Relaxed structures from a DFT study of interstitial Mg at the threading edge (a-type) dislocation in GaN (P63mc)

They can include metastable forms and reference structures, such as a clean host or a free molecule. Learned potentials proposed many of the starting structures, and made any amorphous part.

The defect in the dipole's cell (Ga340MgN340, charge -2), relaxed in r2SCAN:
681
Lattice="27.1075 0 -0.0001 1.6682 27.6389 -0.0003 0 0 10.3674" pbc="T T T"
Ga 19.44 0.141 0.004
Ga 16.059 0.31 0.01
Ga 12.653 0.538 0.008
Ga 5.911 0.707 -0.001
Ga 9.268 0.707 0.004
Ga 17.82 2.929 0.003
Ga 14.467 3.091 0.005
Ga 11.056 3.311 0.003
Ga 7.599 3.472 0.002
Ga 19.52 5.63 0
Ga 16.267 5.72 0
Ga 18.042 8.441 0.004
Ga 21.16 8.384 0.001
Ga 14.96 8.576 0.005
Ga 11.949 8.782 0.002
Ga 19.646 11.201 0.004
Ga 16.616 11.334 0.007
Ga 13.623 11.528 0.004
Ga 21.186 13.961 0
Ga 18.183 14.095 0.007
Ga 15.197 14.288 0.007
Ga 12.218 14.505 0.005
Ga 9.18 14.628 -0.001
Ga 16.771 17.049 0.011
Ga 13.771 17.241 0.01
Ga 10.726 17.369 0.005
Ga 18.418 19.794 0.004
Ga 21.303 19.784 0.003
Ga 15.397 19.976 0.014
Ga 12.317 20.107 0.009
Ga 9.201 20.168 0.001
Ga 20.649 22.131 0.034
Ga 17.265 22.639 0
Ga 14.043 22.804 0.009
Ga 10.831 22.898 0.004
Ga 19.319 25.126 0.01
Ga 15.893 25.414 0.011
Ga 9.244 25.643 0
Ga 12.549 25.579 0.006
N 24.154 19.399 1.792
N 25.218 22.604 1.814
N 24.291 8.409 1.947
N 27.404 8.526 1.943
N 3.339 8.741 1.936
N 11.936 8.803 1.942
N 6.165 9.15 1.892
N 9.121 9.191 1.89
N 19.646 11.204 1.946
N 22.706 11.172 1.939
N 25.759 11.257 1.933
N 1.661 11.456 1.931
N 13.628 11.548 1.946
N 4.592 11.774 1.921
N 10.695 11.824 1.927
N 7.639 11.921 1.919
N 21.184 13.951 1.933
N 24.215 13.98 1.918
N 18.188 14.104 1.946
N 27.216 14.169 1.919
N 15.205 14.308 1.949
N 3.067 14.457 1.924
N 12.23 14.525 1.942
N 6.105 14.622 1.928
N 9.185 14.642 1.935
N 22.692 16.668 1.892
N 19.74 16.836 1.932
N 25.698 16.85 1.897
N 1.536 17.168 1.912
N 4.57 17.342 1.926
N 7.647 17.411 1.937
N 10.729 17.381 1.945
N 18.406 19.807 1.948
N 27.047 19.885 1.882
N 2.985 20.056 1.916
N 6.082 20.152 1.935
N 9.202 20.172 1.946
N 28.322 22.707 1.912
N 4.411 22.84 1.934
N 7.62 22.907 1.948
N 26.33 25.275 1.94
N 2.605 25.438 1.941
N 19.442 0.128 1.975
N 22.794 0.146 1.962
N 16.046 0.3 1.976
N 26.227 0.343 1.954
N 2.522 0.523 1.957
N 12.646 0.515 1.972
N 5.912 0.69 1.967
N 9.264 0.691 1.973
N 17.819 2.914 1.969
N 21.123 2.864 1.963
N 24.443 2.913 1.96
N 0.721 3.071 1.959
N 14.46 3.072 1.971
N 4.138 3.264 1.966
N 11.052 3.283 1.973
N 7.598 3.465 1.983
N 19.517 5.625 1.961
N 22.763 5.614 1.958
N 16.259 5.713 1.966
N 26.037 5.685 1.957
N 2.262 5.846 1.961
N 12.947 5.883 1.969
N 5.682 6.115 1.974
N 9.532 6.162 1.977
N 18.038 8.447 1.954
N 21.159 8.385 1.951
N 14.951 8.591 1.954
N 16.619 11.348 1.95
N 16.771 17.067 1.953
N 13.775 17.259 1.95
N 21.344 19.613 2.043
N 15.387 19.991 1.956
N 12.313 20.115 1.953
N 17.238 22.649 1.959
N 14.032 22.803 1.963
N 10.827 22.895 1.957
N 22.793 24.952 1.973
N 19.277 25.162 1.98
N 15.874 25.398 1.974
N 5.942 25.581 1.952
N 9.242 25.63 1.962
N 12.54 25.566 1.968
N 20.547 22.377 2.093
Mg 23.905 21.256 2.295
Ga 25.678 18.684 2.533
Ga 26.772 21.715 2.534
Ga 19.464 1.982 2.595
Ga 22.784 1.995 2.588
Ga 16.108 2.136 2.6
Ga 26.168 2.166 2.589
Ga 12.715 2.349 2.602
Ga 2.465 2.352 2.592
Ga 5.896 2.54 2.598
Ga 9.297 2.545 2.602
Ga 21.136 4.706 2.593
Ga 17.869 4.758 2.596
Ga 24.412 4.753 2.59
Ga 0.63 4.898 2.591
Ga 14.564 4.906 2.598
Ga 4.024 5.092 2.598
Ga 11.178 5.116 2.602
Ga 7.59 5.323 2.638
Ga 19.58 7.467 2.597
Ga 22.733 7.456 2.593
Ga 25.886 7.524 2.591
Ga 16.445 7.554 2.599
Ga 1.903 7.665 2.593
Ga 13.352 7.705 2.6
Ga 4.934 7.874 2.595
Ga 10.348 7.915 2.597
Ga 21.169 10.224 2.594
Ga 24.256 10.248 2.589
Ga 18.094 10.289 2.599
Ga 15.059 10.436 2.6
Ga 27.322 10.366 2.587
Ga 3.23 10.579 2.587
Ga 12.065 10.643 2.594
Ga 6.149 10.943 2.589
Ga 9.147 10.975 2.591
Ga 19.651 13.038 2.596
Ga 22.708 13.004 2.585
Ga 25.761 13.091 2.578
Ga 16.642 13.193 2.599
Ga 1.663 13.295 2.579
Ga 13.654 13.394 2.597
Ga 4.624 13.588 2.585
Ga 10.681 13.634 2.596
Ga 7.649 13.718 2.591
Ga 21.183 15.77 2.591
Ga 24.234 15.803 2.56
Ga 18.198 15.944 2.599
Ga 27.241 16.003 2.566
Ga 15.221 16.155 2.601
Ga 3.092 16.288 2.575
Ga 6.121 16.441 2.586
Ga 12.224 16.353 2.599
Ga 9.182 16.46 2.594
Ga 22.73 18.454 2.555
Ga 19.797 18.653 2.595
Ga 16.848 18.914 2.605
Ga 1.498 19.01 2.553
Ga 13.821 19.095 2.602
Ga 4.549 19.171 2.576
Ga 7.644 19.238 2.588
Ga 10.746 19.21 2.596
Ga 18.745 21.619 2.601
Ga 15.593 21.817 2.602
Ga 2.835 21.881 2.563
Ga 12.409 21.946 2.597
Ga 6.027 21.982 2.579
Ga 9.22 22.004 2.59
Ga 20.928 24.182 2.625
Ga 24.672 24.283 2.551
Ga 17.51 24.45 2.609
Ga 28.062 24.516 2.554
Ga 14.169 24.629 2.599
Ga 4.302 24.666 2.573
Ga 7.601 24.741 2.585
Ga 10.877 24.728 2.593
Ga 22.785 26.837 2.586
Ga 19.372 26.993 2.599
Ga 26.224 27.075 2.583
Ga 15.968 27.223 2.602
Ga 2.524 27.258 2.581
Ga 5.913 27.417 2.587
Ga 12.591 27.404 2.598
Ga 9.255 27.472 2.593
Ga 7.654 8.438 2.719
Ga 21.468 21.121 3.328
N 23.56 21.313 4.262
N 26.168 2.194 4.55
N 24.413 4.772 4.549
N 0.627 4.921 4.549
N 16.453 7.547 4.545
N 19.582 7.464 4.545
N 22.733 7.455 4.541
N 25.881 7.522 4.537
N 1.887 7.658 4.531
N 13.372 7.691 4.539
N 4.904 7.851 4.524
N 10.385 7.887 4.525
N 7.66 8.148 4.513
N 21.168 10.209 4.537
N 24.261 10.235 4.531
N 18.087 10.269 4.542
N 27.33 10.349 4.528
N 15.051 10.411 4.541
N 3.24 10.56 4.526
N 12.057 10.62 4.534
N 6.166 10.898 4.507
N 9.134 10.934 4.507
N 19.639 13.011 4.535
N 22.711 12.982 4.524
N 25.774 13.071 4.517
N 16.619 13.158 4.54
N 1.678 13.277 4.519
N 13.633 13.365 4.539
N 4.642 13.561 4.517
N 10.664 13.608 4.527
N 7.65 13.695 4.518
N 21.169 15.741 4.522
N 24.233 15.782 4.494
N 18.162 15.894 4.536
N 27.24 15.997 4.504
N 15.194 16.121 4.543
N 3.105 16.265 4.514
N 12.205 16.329 4.538
N 6.126 16.423 4.523
N 9.175 16.443 4.53
N 22.662 18.443 4.478
N 19.702 18.581 4.518
N 25.629 18.7 4.468
N 16.801 18.876 4.545
N 1.493 18.988 4.496
N 13.797 19.074 4.546
N 4.548 19.159 4.52
N 7.64 19.229 4.533
N 10.734 19.198 4.541
N 26.697 21.698 4.495
N 2.811 21.882 4.52
N 6.018 21.985 4.535
N 9.212 22.005 4.545
N 24.616 24.327 4.523
N 28.052 24.537 4.521
N 4.299 24.685 4.537
N 7.599 24.756 4.547
N 26.217 27.097 4.548
N 2.525 27.29 4.544
N 19.46 2.014 4.561
N 22.79 2.023 4.555
N 16.105 2.168 4.563
N 2.466 2.386 4.554
N 12.712 2.382 4.566
N 5.897 2.565 4.567
N 9.294 2.568 4.572
N 21.138 4.722 4.552
N 17.87 4.775 4.556
N 14.568 4.926 4.558
N 4.021 5.121 4.56
N 11.182 5.141 4.565
N 7.594 5.333 4.595
N 18.685 21.595 4.557
N 15.566 21.813 4.558
N 12.395 21.946 4.553
N 20.957 24.2 4.591
N 17.508 24.478 4.575
N 14.164 24.65 4.563
N 10.874 24.743 4.555
N 22.778 26.884 4.562
N 19.369 27.029 4.568
N 15.963 27.26 4.566
N 5.915 27.443 4.552
N 12.586 27.431 4.564
N 9.254 27.494 4.559
Ga 24.874 22.451 5.041
Ga 25.659 16.894 5.138
Ga 24.024 19.626 5.051
Ga 26.989 19.868 5.122
Ga 28.23 22.697 5.136
Ga 19.436 0.149 5.186
Ga 22.789 0.16 5.177
Ga 16.052 0.321 5.195
Ga 26.21 0.354 5.176
Ga 2.514 0.548 5.178
Ga 12.651 0.539 5.193
Ga 5.909 0.706 5.183
Ga 9.267 0.707 5.188
Ga 17.818 2.932 5.187
Ga 21.125 2.876 5.183
Ga 24.442 2.931 5.179
Ga 0.714 3.093 5.18
Ga 14.464 3.094 5.189
Ga 4.134 3.294 5.182
Ga 11.055 3.311 5.187
Ga 7.598 3.472 5.186
Ga 19.52 5.63 5.184
Ga 22.763 5.622 5.181
Ga 16.266 5.72 5.184
Ga 26.031 5.697 5.177
Ga 2.252 5.858 5.174
Ga 12.957 5.891 5.179
Ga 5.682 6.138 5.172
Ga 9.531 6.191 5.173
Ga 18.041 8.44 5.188
Ga 21.16 8.382 5.185
Ga 24.289 8.408 5.181
Ga 27.399 8.52 5.18
Ga 14.958 8.575 5.189
Ga 3.33 8.726 5.181
Ga 11.948 8.782 5.186
Ga 6.199 9.096 5.163
Ga 9.095 9.138 5.162
Ga 19.644 11.195 5.189
Ga 22.708 11.169 5.182
Ga 16.613 11.329 5.19
Ga 25.763 11.253 5.177
Ga 1.665 11.447 5.175
Ga 13.622 11.527 5.187
Ga 4.611 11.75 5.174
Ga 10.679 11.798 5.181
Ga 7.64 11.899 5.176
Ga 21.183 13.947 5.185
Ga 24.218 13.986 5.171
Ga 18.174 14.08 5.192
Ga 27.215 14.176 5.166
Ga 15.194 14.286 5.19
Ga 3.079 14.442 5.17
Ga 12.216 14.505 5.188
Ga 6.11 14.609 5.177
Ga 9.179 14.629 5.183
Ga 22.692 16.694 5.18
Ga 19.715 16.803 5.207
Ga 16.761 17.043 5.194
Ga 1.529 17.158 5.156
Ga 13.766 17.24 5.194
Ga 4.566 17.332 5.171
Ga 7.643 17.402 5.181
Ga 10.722 17.369 5.189
Ga 18.384 19.776 5.212
Ga 2.952 20.046 5.158
Ga 15.382 19.976 5.201
Ga 6.068 20.148 5.175
Ga 12.31 20.107 5.194
Ga 9.197 20.168 5.185
Ga 17.235 22.641 5.222
Ga 4.378 22.843 5.165
Ga 14.034 22.806 5.197
Ga 7.609 22.912 5.179
Ga 10.825 22.899 5.188
Ga 22.759 24.983 5.185
Ga 19.296 25.172 5.226
Ga 26.279 25.242 5.157
Ga 2.58 25.449 5.165
Ga 15.887 25.417 5.199
Ga 5.933 25.595 5.175
Ga 9.242 25.643 5.184
Ga 12.545 25.58 5.191
Ga 21.229 19.475 5.255
Ga 20.441 22.32 5.28
N 24.098 19.564 6.999
N 24.989 22.479 7.029
N 22.79 0.138 7.147
N 26.216 0.325 7.138
N 2.518 0.519 7.141
N 21.125 2.864 7.147
N 24.442 2.91 7.144
N 0.717 3.064 7.143
N 4.136 3.263 7.149
N 19.518 5.625 7.145
N 22.764 5.614 7.142
N 16.259 5.715 7.149
N 26.036 5.685 7.141
N 2.26 5.844 7.145
N 18.038 8.448 7.138
N 21.16 8.386 7.135
N 24.291 8.411 7.131
N 27.404 8.527 7.127
N 14.95 8.59 7.137
N 3.337 8.743 7.12
N 11.936 8.804 7.125
N 6.164 9.15 7.076
N 9.12 9.191 7.073
N 19.647 11.207 7.13
N 22.706 11.175 7.123
N 16.618 11.346 7.134
N 25.758 11.261 7.117
N 1.657 11.462 7.115
N 13.627 11.547 7.13
N 4.59 11.775 7.105
N 10.694 11.824 7.111
N 7.638 11.921 7.103
N 21.186 13.959 7.117
N 24.214 13.989 7.104
N 18.183 14.098 7.131
N 27.206 14.185 7.103
N 15.203 14.306 7.133
N 3.064 14.459 7.107
N 12.228 14.524 7.126
N 6.102 14.623 7.112
N 9.183 14.642 7.118
N 22.703 16.695 7.097
N 19.721 16.83 7.134
N 25.669 16.884 7.068
N 16.762 17.064 7.135
N 1.527 17.172 7.096
N 4.564 17.343 7.11
N 13.77 17.258 7.134
N 7.644 17.411 7.121
N 10.726 17.381 7.129
N 21.276 19.553 7.088
N 18.384 19.807 7.142
N 27.029 19.878 7.06
N 15.376 19.988 7.14
N 2.97 20.055 7.1
N 12.307 20.115 7.137
N 6.075 20.152 7.119
N 9.198 20.172 7.13
N 20.421 22.443 7.124
N 28.272 22.7 7.086
N 4.392 22.837 7.117
N 14.03 22.801 7.148
N 7.613 22.906 7.132
N 10.823 22.894 7.141
N 26.3 25.22 7.119
N 2.594 25.428 7.125
N 5.937 25.578 7.136
N 9.24 25.629 7.145
N 19.439 0.135 7.157
N 16.041 0.311 7.16
N 12.645 0.515 7.157
N 5.91 0.688 7.151
N 9.263 0.691 7.157
N 17.818 2.917 7.153
N 14.458 3.076 7.154
N 11.051 3.283 7.157
N 7.597 3.465 7.167
N 12.946 5.884 7.153
N 5.681 6.115 7.158
N 9.531 6.162 7.161
N 17.24 22.632 7.165
N 22.779 24.956 7.16
N 19.264 25.192 7.184
N 15.872 25.398 7.158
N 12.538 25.566 7.152
Ga 27.22 16.023 7.745
Ga 22.652 18.52 7.732
Ga 25.641 18.708 7.695
Ga 1.485 19.01 7.741
Ga 26.735 21.693 7.693
Ga 2.811 21.88 7.741
Ga 24.618 24.27 7.73
Ga 28.052 24.507 7.745
Ga 19.464 1.985 7.779
Ga 22.785 1.989 7.773
Ga 16.105 2.141 7.785
Ga 26.163 2.155 7.771
Ga 2.463 2.349 7.776
Ga 12.715 2.349 7.786
Ga 5.895 2.539 7.782
Ga 9.296 2.544 7.786
Ga 21.137 4.706 7.777
Ga 17.87 4.759 7.78
Ga 24.412 4.751 7.774
Ga 0.629 4.894 7.774
Ga 14.563 4.908 7.782
Ga 4.023 5.091 7.782
Ga 11.178 5.116 7.785
Ga 7.59 5.322 7.821
Ga 19.581 7.468 7.781
Ga 22.733 7.456 7.777
Ga 25.886 7.524 7.775
Ga 16.446 7.555 7.783
Ga 1.901 7.665 7.776
Ga 13.351 7.705 7.784
Ga 4.933 7.874 7.779
Ga 10.347 7.915 7.781
Ga 21.169 10.225 7.779
Ga 18.094 10.29 7.783
Ga 24.256 10.25 7.773
Ga 15.058 10.435 7.784
Ga 27.321 10.368 7.771
Ga 3.227 10.581 7.77
Ga 12.064 10.643 7.778
Ga 6.147 10.943 7.773
Ga 9.146 10.975 7.774
Ga 19.653 13.043 7.781
Ga 22.707 13.009 7.77
Ga 25.758 13.096 7.763
Ga 16.639 13.19 7.784
Ga 1.655 13.303 7.761
Ga 13.652 13.393 7.781
Ga 4.62 13.589 7.769
Ga 10.679 13.634 7.779
Ga 7.646 13.719 7.774
Ga 21.182 15.785 7.772
Ga 24.228 15.813 7.756
Ga 18.189 15.94 7.789
Ga 15.217 16.154 7.784
Ga 3.084 16.29 7.759
Ga 6.116 16.442 7.77
Ga 12.22 16.352 7.783
Ga 9.179 16.461 7.777
Ga 19.805 18.691 7.803
Ga 16.841 18.913 7.791
Ga 13.816 19.094 7.787
Ga 4.541 19.173 7.759
Ga 7.639 19.239 7.771
Ga 10.742 19.21 7.78
Ga 18.845 21.61 7.797
Ga 15.602 21.814 7.788
Ga 12.407 21.946 7.781
Ga 6.017 21.982 7.761
Ga 9.216 22.003 7.773
Ga 20.926 24.104 7.809
Ga 17.518 24.439 7.786
Ga 14.171 24.627 7.782
Ga 4.297 24.664 7.757
Ga 7.598 24.74 7.769
Ga 10.876 24.728 7.777
Ga 22.773 26.835 7.773
Ga 19.369 27.004 7.792
Ga 26.211 27.046 7.759
Ga 15.969 27.222 7.786
Ga 2.52 27.252 7.764
Ga 5.911 27.415 7.77
Ga 12.591 27.403 7.782
Ga 9.254 27.472 7.777
Ga 7.653 8.438 7.903
Ga 23.819 21.215 7.855
N 25.69 18.663 9.616
N 26.797 21.693 9.642
N 19.461 2.009 9.746
N 22.789 2.021 9.738
N 16.108 2.161 9.748
N 26.17 2.198 9.732
N 2.467 2.388 9.738
N 12.713 2.381 9.75
N 21.138 4.721 9.736
N 17.871 4.774 9.74
N 24.413 4.772 9.733
N 0.627 4.922 9.732
N 14.57 4.924 9.742
N 4.021 5.121 9.743
N 11.183 5.141 9.749
N 16.454 7.548 9.729
N 19.582 7.465 9.729
N 22.732 7.456 9.725
N 25.881 7.523 9.72
N 1.887 7.659 9.715
N 13.373 7.691 9.723
N 4.905 7.851 9.707
N 10.386 7.887 9.709
N 7.66 8.148 9.697
N 21.168 10.211 9.721
N 24.26 10.236 9.715
N 18.089 10.272 9.725
N 15.053 10.413 9.726
N 27.329 10.351 9.711
N 3.242 10.559 9.708
N 12.058 10.62 9.718
N 6.167 10.898 9.69
N 9.135 10.934 9.691
N 19.644 13.018 9.719
N 22.711 12.987 9.708
N 25.77 13.076 9.701
N 16.626 13.165 9.725
N 1.682 13.273 9.701
N 13.636 13.366 9.723
N 4.644 13.56 9.7
N 10.666 13.608 9.711
N 7.652 13.695 9.702
N 21.177 15.752 9.7
N 24.23 15.802 9.687
N 18.181 15.914 9.726
N 27.252 15.985 9.681
N 15.202 16.124 9.728
N 3.111 16.262 9.696
N 12.208 16.329 9.722
N 6.13 16.422 9.706
N 9.178 16.443 9.714
N 22.633 18.518 9.66
N 19.794 18.65 9.742
N 16.823 18.879 9.732
N 1.513 18.984 9.682
N 13.806 19.075 9.732
N 4.558 19.158 9.703
N 7.646 19.228 9.716
N 10.739 19.198 9.725
N 23.786 21.297 9.692
N 15.577 21.812 9.745
N 2.842 21.882 9.696
N 12.401 21.945 9.737
N 6.029 21.984 9.716
N 9.218 22.005 9.728
N 24.643 24.339 9.69
N 28.064 24.541 9.71
N 14.167 24.649 9.747
N 4.305 24.688 9.72
N 10.876 24.743 9.739
N 7.602 24.756 9.731
N 22.779 26.87 9.749
N 26.223 27.105 9.722
N 2.528 27.295 9.726
N 5.917 27.445 9.735
N 12.587 27.43 9.748
N 9.255 27.495 9.742
N 5.898 2.565 9.751
N 9.295 2.568 9.755
N 7.594 5.333 9.779
N 18.741 21.613 9.756
N 20.982 24.107 9.795
N 17.512 24.48 9.754
N 19.381 27.01 9.761
N 15.966 27.258 9.75
Ga 6.199 9.096 10.347
Ga 9.096 9.137 10.345
Ga 27.22 14.169 10.349
Ga 22.681 16.746 10.338
Ga 25.682 16.878 10.334
Ga 1.535 17.154 10.339
Ga 24.106 19.515 10.286
Ga 27.013 19.865 10.307
Ga 2.967 20.047 10.342
Ga 25.09 22.515 10.277
Ga 28.283 22.702 10.328
Ga 4.396 22.846 10.349
Ga 26.294 25.263 10.348
Ga 22.791 0.157 10.358
Ga 26.214 0.36 10.358
Ga 2.517 0.55 10.362
Ga 21.124 2.874 10.366
Ga 24.442 2.931 10.362
Ga 0.715 3.095 10.362
Ga 4.135 3.295 10.365
Ga 22.762 5.622 10.365
Ga 26.031 5.697 10.361
Ga 2.252 5.859 10.358
Ga 12.958 5.89 10.363
Ga 5.683 6.139 10.355
Ga 9.531 6.191 10.357
Ga 24.289 8.409 10.365
Ga 27.398 8.521 10.363
Ga 3.33 8.725 10.364
Ga 22.708 11.173 10.365
Ga 25.762 11.256 10.36
Ga 1.667 11.444 10.358
Ga 4.611 11.749 10.357
Ga 10.68 11.798 10.365
Ga 7.641 11.898 10.36
Ga 24.214 13.997 10.353
Ga 3.08 14.44 10.353
Ga 6.111 14.609 10.36
Ga 19.744 16.852 10.364
Ga 4.57 17.331 10.354
Ga 7.646 17.402 10.364
Ga 6.075 20.148 10.358
Ga 7.616 22.913 10.362
Ga 22.774 24.956 10.361
Ga 2.589 25.456 10.35
Ga 5.937 25.598 10.359
